Relaxed structures: In0.1875Al0.125Ga0.6875As0.9375P0.0625/GaAs0.6875P0.3125 on GaAs(001)

Each layer is strained to the substrate's lattice, and an alloy is one quasirandom cell.

Bulk In0.1875Al0.125Ga0.6875As0.9375P0.0625, strained in its (001) plane (2 Al, 15 As, 11 Ga, 3 In and 1 P atoms), relaxed in r2SCAN+rVV10:
32
Lattice="7.9917 0 0 0 7.9917 0 0 0 11.5761" pbc="T T T"
In 0.002 3.995 0.722
Ga 3.996 3.996 0.734
Ga 4.037 -0.001 0.773
In 7.949 0.001 0.761
As 2.099 3.996 2.237
As 5.893 3.995 2.233
P 5.898 0 2.251
As 2.087 7.991 2.25
Ga 2.046 2.006 3.646
Ga 5.94 1.965 3.605
Ga 2.045 5.986 3.645
Ga 5.94 6.026 3.604
As 7.979 2.082 4.967
As 7.98 5.911 4.965
As 4.004 1.988 5.104
As 4.002 6.002 5.102
Ga 4.003 3.997 6.503
Al 7.983 3.998 6.485
Ga 3.996 7.989 6.519
In 7.988 7.991 6.508
As 2.01 3.996 7.928
As 5.984 3.994 7.93
As 2.101 0 8.015
As 5.887 0.003 8.022
Ga 2.058 2.009 9.392
Al 5.945 2.019 9.385
Ga 2.054 5.983 9.389
Ga 5.942 5.976 9.381
As 7.991 1.987 10.685
As 7.989 6.004 10.688
As 4.009 2.003 10.896
As 4.004 5.988 10.894

A superlattice of the two layers (2 Al, 40 As, 41 Ga, 5 In and 8 P atoms), relaxed in r2SCAN:
96
Lattice="7.9917 0 0 0 7.9917 0 0 0 33.9287" pbc="T T T"
Ga 4.01 3.991 0.73
In 7.979 3.995 0.747
Ga 4.042 0.004 0.837
In 7.947 0 0.824
As 2.105 3.994 2.237
As 2.088 0.003 2.298
P 5.899 0.002 2.308
As 5.885 3.993 2.261
Ga 5.939 1.97 3.643
Ga 5.938 6.021 3.64
Ga 2.047 2.018 3.671
Ga 2.048 5.975 3.665
As 7.983 2.087 4.994
As 7.984 5.906 4.989
As 4 1.994 5.131
As 3.998 5.997 5.128
Ga 4.001 3.997 6.53
Al 7.985 3.999 6.508
Ga 3.994 7.989 6.535
In 7.991 7.99 6.528
As 2.009 3.996 7.946
As 5.985 3.994 7.944
As 2.103 0 8.036
As 5.885 0.003 8.039
Ga 2.06 2.011 9.407
Al 5.944 2.022 9.396
Ga 2.057 5.98 9.404
Ga 5.941 5.971 9.393
As 7.99 1.994 10.688
As 7.99 5.999 10.692
As 4.01 2.015 10.908
As 4.004 5.977 10.907
Ga 4.038 0 12.335
In 7.95 0.001 12.323
In 0.008 3.996 12.304
Ga 3.993 3.996 12.347
P 5.897 0 13.8
As 2.083 3.997 13.849
As 5.912 3.996 13.827
As 2.088 7.991 13.8
Ga 5.951 1.945 15.168
Ga 2.031 1.977 15.224
Ga 2.031 6.014 15.225
Ga 5.951 6.047 15.168
As 4.01 1.976 16.644
As 7.97 1.972 16.562
As 4.01 6.016 16.645
As 7.97 6.02 16.564
Ga 7.975 3.994 17.945
Ga 7.946 0.001 18.019
Ga 4.008 3.995 18.007
Ga 4.039 0.001 18.073
As 1.983 0.002 19.414
P 6.006 0.002 19.401
As 1.98 3.994 19.368
As 6.009 3.994 19.392
Ga 1.989 2.013 20.803
Ga 6.001 1.954 20.759
Ga 1.985 5.979 20.795
Ga 6.005 6.038 20.751
As 4.01 2.003 22.183
As 7.976 2.001 22.197
As 4.01 5.988 22.162
As 7.976 5.991 22.195
Ga 7.99 0 23.589
Ga 4.049 4.007 23.599
Ga 7.937 3.996 23.615
Ga 3.998 7.981 23.565
As 2.002 4.003 24.968
P 5.988 4.005 24.974
As 2.005 7.983 24.975
As 5.987 7.984 24.977
Ga 5.954 2.047 26.317
Ga 2.041 1.996 26.362
Ga 5.996 5.947 26.353
Ga 1.996 5.995 26.393
P 4.012 2.003 27.676
As 7.979 2.003 27.706
P 4.009 5.988 27.672
P 7.978 5.987 27.703
Ga 3.996 3.999 28.98
Ga 4.049 7.988 28.982
Ga 0.002 4.043 29.067
Ga 7.937 7.944 29.065
As 2.036 4.004 30.434
As 5.957 4.003 30.417
As 2.032 7.982 30.377
P 5.958 7.981 30.391
Ga 5.952 1.942 31.754
Ga 2.04 1.973 31.805
Ga 2.053 6.018 31.823
Ga 5.941 6.047 31.771
As 7.976 1.969 33.091
As 7.977 6.022 33.094
As 4.015 1.965 33.272
As 4.016 6.026 33.294
